Relaxed surfaces of PdBi2 (C2/m)

Miller indices refer to the conventional cell with roughly a = 12.7 Å, b = 4.2 Å, c = 5.7 Å, beta = 102.6°. A slab's termination, or an adsorbate's site, needn't be the most stable one. Unless it was free, the lattice is the bulk crystal's, which may come from another functional.

A (001) slab (8 Bi and 4 Pd atoms), relaxed in RPBE:
12
Lattice="4.3898 0 0 2.1949 6.5414 0 0 0 23.6673" pbc="T T F"
Bi 4.39 2.679 7.339
Bi 4.39 5.989 7.545
Pd 2.195 4.327 8.153
Bi 2.195 1.996 9.861
Pd 4.39 4.01 9.947
Bi 2.195 5.585 10.897
Bi 4.39 3.49 12.771
Pd 2.195 5.065 13.721
Bi 2.195 0.538 13.806
Pd 4.39 4.748 15.514
Bi 2.195 3.086 16.122
Bi 2.195 6.397 16.329

A (001) slab with C added as an adsorbate (16 Bi, 1 C and 8 Pd atoms), relaxed in RPBE with the first 14 atoms held:
25
Lattice="2.1949 6.5414 0 -8.7797 0 0 0 0 23.6673" pbc="T T F"
Bi -4.39 2.679 6.089
Bi 0 2.679 6.089
Bi -4.39 5.989 6.295
Bi 0 5.989 6.295
Pd -6.585 4.327 6.903
Pd -2.195 4.327 6.903
Bi -6.585 1.996 8.611
Bi -2.195 1.996 8.611
Pd -4.39 4.01 8.697
Pd 0 4.01 8.697
Bi -6.585 5.585 9.647
Bi -2.195 5.585 9.647
Bi -4.39 3.49 11.521
Bi 0 3.49 11.521
Bi -2.351 0.518 12.489
Pd -6.56 5.28 12.47
Bi -6.387 0.604 12.619
Pd -2.208 5.027 12.63
Pd 0.156 4.593 14.309
C -6.591 4.417 14.388
Pd -4.509 4.761 14.43
Bi -2.265 2.98 14.8
Bi -0.088 0.119 15.145
Bi -6.087 2.393 15.266
Bi -2.04 6.092 15.308

A (001) slab with C added as an adsorbate (16 Bi, 1 C and 8 Pd atoms), relaxed in RPBE with the first 14 atoms held:
25
Lattice="2.1949 6.5414 0 -8.7797 0 0 0 0 23.6673" pbc="T T F"
Bi -4.39 2.679 6.089
Bi 0 2.679 6.089
Bi -4.39 5.989 6.295
Bi 0 5.989 6.295
Pd -6.585 4.327 6.903
Pd -2.195 4.327 6.903
Bi -6.585 1.996 8.611
Bi -2.195 1.996 8.611
Pd -4.39 4.01 8.697
Pd 0 4.01 8.697
Bi -6.585 5.585 9.647
Bi -2.195 5.585 9.647
Bi -4.39 3.49 11.521
Bi 0 3.49 11.521
Bi -2.384 0.777 12.505
Pd -2.173 5.128 12.525
Bi -6.562 0.51 12.592
Pd -6.554 5.028 12.583
C 1.203 6.198 13.934
Pd 0.061 4.552 14.338
Pd -4.377 4.814 14.378
Bi -6.508 2.921 14.883
Bi -2.288 3.04 14.898
Bi -2.065 6.31 15.146
Bi -8.342 0.037 15.604

A (001) slab (16 Bi and 8 Pd atoms), relaxed in RPBE with the first 14 atoms held:
24
Lattice="2.1949 6.5414 0 -8.7797 0 0 0 0 23.6673" pbc="T T F"
Bi -4.39 2.679 6.089
Bi 0 2.679 6.089
Bi -4.39 5.989 6.295
Bi 0 5.989 6.295
Pd -6.585 4.327 6.903
Pd -2.195 4.327 6.903
Bi -6.585 1.996 8.611
Bi -2.195 1.996 8.611
Pd -4.39 4.01 8.697
Pd 0 4.01 8.697
Bi -6.585 5.585 9.647
Bi -2.195 5.585 9.647
Bi -4.39 3.49 11.521
Bi 0 3.49 11.521
Pd -6.585 5.074 12.468
Pd -2.196 5.085 12.459
Bi -6.589 0.558 12.558
Bi -2.188 0.561 12.567
Pd -4.386 4.764 14.25
Pd -0.004 4.767 14.251
Bi -6.585 3.106 14.87
Bi -2.187 3.107 14.856
Bi -6.586 6.406 15.072
Bi -2.201 6.419 15.073
